Relaxed structures: NiSi2 on InAlAs2(001)

The contact is strained to fit the semiconductor's face, in one or more orientations, and the learned potential PET-MAD chose the terminations. DFT then relaxed each cell, with the semiconductor's middle held.

A periodic cell with two interfaces (Al14As28In14Ni31Si50), relaxed in r2SCAN:
137
Lattice="8.3112 0 0 0 8.3112 0 2.1305 -0.7318 35.5989" pbc="T T T"
As 2.078 0 0
As 6.233 0 0
As 2.078 4.156 0
As 6.233 4.156 0
In 2.078 2.078 1.603
In 6.233 2.078 1.603
In 2.078 6.233 1.603
In 6.233 6.233 1.603
As 4.156 2.078 3.206
As 8.311 2.078 3.206
As 4.156 6.233 3.206
As 8.311 6.233 3.206
Al 4.156 0 4.554
Al 8.311 0 4.554
Al 4.156 4.156 4.554
Al 8.311 4.156 4.554
As 6.236 4.072 5.843
As 2.083 0.031 5.915
As 2.077 4.132 5.923
As 6.243 -0.088 5.952
In 6.167 2.036 7.499
In 6.325 6.058 7.524
In 2.155 6.224 7.488
In 2.003 2.088 7.591
As 8.2 2.02 9.141
As 4.157 2.581 9.099
As 8.212 5.58 9.486
As 4.533 6.373 9.494
Al 3.561 0.33 9.926
Ni 2.165 6.656 9.918
Al 8.443 8.03 9.884
Ni 8.335 3.508 11.061
Ni 3.545 4.931 11.13
Ni 6.621 6.734 11.115
Ni 4.931 1.9 11.26
Ni 1.739 0.15 11.495
Si 5.838 0.167 12.397
Si 6.683 2.668 12.421
Si 1.73 4.254 12.381
Si 2.567 6.624 12.358
Si 0.857 1.877 12.534
Si 7.501 5.099 12.464
Si 5.061 5.903 12.529
Si 8.247 7.642 12.507
Si 3.377 1.034 12.619
Si 4.21 3.459 12.652
Ni 0.867 5.935 13.844
Ni 7.474 1.01 13.916
Ni 4.192 7.572 13.879
Ni 2.51 2.697 14.012
Ni 5.892 4.292 13.991
Si 5.837 0.143 15.24
Si 3.345 0.951 15.244
Si 2.515 6.776 15.228
Si 8.349 7.626 15.209
Si 9.154 1.806 15.27
Si 6.676 2.624 15.29
Si 4.195 3.486 15.305
Si 1.682 4.333 15.294
Si 7.546 5.13 15.267
Si 5.033 5.963 15.27
Ni 1.687 0.122 16.627
Ni 4.997 1.787 16.642
Ni 6.701 6.803 16.628
Ni 8.34 3.468 16.666
Ni 3.367 5.151 16.664
Si 5.847 0.138 18.006
Si 3.345 0.955 18.005
Si 9.18 1.794 17.995
Si 6.67 2.637 18.001
Si 4.187 3.461 18.014
Si 1.704 4.289 18.014
Si 7.511 5.135 18.009
Si 5.033 5.972 18.015
Si 2.53 6.798 18.015
Si 8.346 7.617 18.006
Ni 7.506 0.983 19.34
Ni 2.528 2.612 19.355
Ni 5.851 4.303 19.372
Ni 9.188 5.95 19.359
Ni 4.185 7.624 19.389
Si 9.169 1.787 20.742
Si 1.703 4.27 20.746
Si 8.352 7.633 20.719
Si 5.864 0.155 20.757
Si 3.356 0.975 20.781
Si 6.705 2.642 20.759
Si 4.183 3.463 20.753
Si 7.542 5.109 20.751
Si 5.006 5.958 20.769
Si 2.513 6.782 20.784
Ni 6.723 6.794 22.034
Ni 1.653 0.144 22.106
Ni 5.049 1.84 22.087
Ni 8.384 3.43 22.086
Ni 3.319 5.091 22.096
Si 3.363 0.985 23.434
Si 7.581 5.139 23.419
Si 5.014 5.993 23.409
Si 5.87 0.136 23.507
Si 2.436 6.749 23.535
Si 9.183 1.8 23.639
Si 6.707 2.662 23.572
Si 4.257 3.503 23.601
Si 1.706 4.226 23.62
Si 8.324 7.626 23.628
Ni 4.135 7.613 24.632
Ni 5.959 4.455 24.751
Ni 7.464 0.984 24.878
Ni 2.66 2.554 24.857
Ni 9.097 5.887 24.886
As 3.689 0.817 26.329
In 4.243 5.596 26.304
In 9.223 1.642 26.683
As 6.256 1.242 26.93
As 6.794 5.331 26.949
As 1.806 5.603 27.047
Al 2.272 7.705 28.241
Al 6.267 3.339 28.332
Al 6.428 7.486 28.305
Al 1.936 3.534 28.359
As 4.116 3.403 29.625
As 4.314 7.566 29.681
As 8.488 7.602 29.684
As 8.256 3.421 29.804
In 4.208 1.346 31.301
In 8.364 1.346 31.301
In 4.208 5.502 31.301
In 8.364 5.502 31.301
As 2.13 1.346 32.904
As 6.286 1.346 32.904
As 2.13 5.502 32.904
As 6.286 5.502 32.904
Al 2.13 3.424 34.251
Al 6.286 3.424 34.251
Al 2.13 7.579 34.251
Al 6.286 7.58 34.251
